Relaxed structures: Ag9In4 with Ni on 4 of 36 Ag sites and Pb on 3 of 16 In sites

The cell and atoms relaxed within their starting symmetry. The learned potential PET-MAD chose the sites of any additives.

The crystal (Ag32In13Ni4Pb3), relaxed in r2SCAN:
52
Lattice="9.9046 0.0023 -0.0103 0.0023 9.8796 -0.0307 -0.0105 -0.0309 9.8628" pbc="T T T"
Ag 3.464 0.01 -0.004
Ag 9.897 3.476 -0.008
Ag 9.876 6.387 -0.03
Ag 6.389 9.826 -0.011
Pb 3.254 3.273 0.223
In 6.677 6.704 0.241
Ag 0.966 1.021 1.041
Ag 8.785 8.798 1.004
Ni 5.133 4.908 1.43
Ag 8.127 1.729 1.722
Ag 1.689 8.135 1.665
Ag 8.293 4.783 1.845
Ag 4.788 8.371 1.922
Ag 5.202 1.521 1.959
Ag 1.427 5.152 2.017
In 2.916 0.382 3.094
Ag 3.326 3.311 3.233
Ag 6.608 6.609 3.228
In 9.478 7.045 3.217
In 0.219 2.93 3.278
In 7.046 9.579 3.331
In 3.806 6.094 3.425
In 6.245 3.67 3.523
Ag 9.886 0.059 3.572
Ni 7.964 1.961 4.544
Ag 1.971 7.983 4.527
Ag 4.909 1.474 4.928
Ag 1.56 4.905 4.929
Ag 8.505 4.918 4.887
Ag 4.91 8.428 4.898
Ni 8.012 7.935 5.22
Ag 1.968 1.875 5.324
In 6.279 6.233 6.188
Ag 0.012 9.78 6.274
In 7.072 0.273 6.449
Ag 6.569 3.302 6.492
In 3.779 3.731 6.549
In 0.213 6.917 6.544
In 9.431 2.796 6.6
Ag 3.326 6.523 6.585
In 2.93 9.445 6.772
Ag 1.383 4.707 7.829
Ag 4.845 1.38 7.87
Ag 8.264 5.118 7.944
Ag 5.214 8.231 7.909
Ag 8.103 8.099 8.096
Ag 1.662 1.705 8.166
Ni 5.219 5.169 8.336
Ag 8.787 0.997 8.82
Ag 0.976 8.788 8.805
Pb 6.589 3.212 9.578
Pb 3.287 6.532 9.651
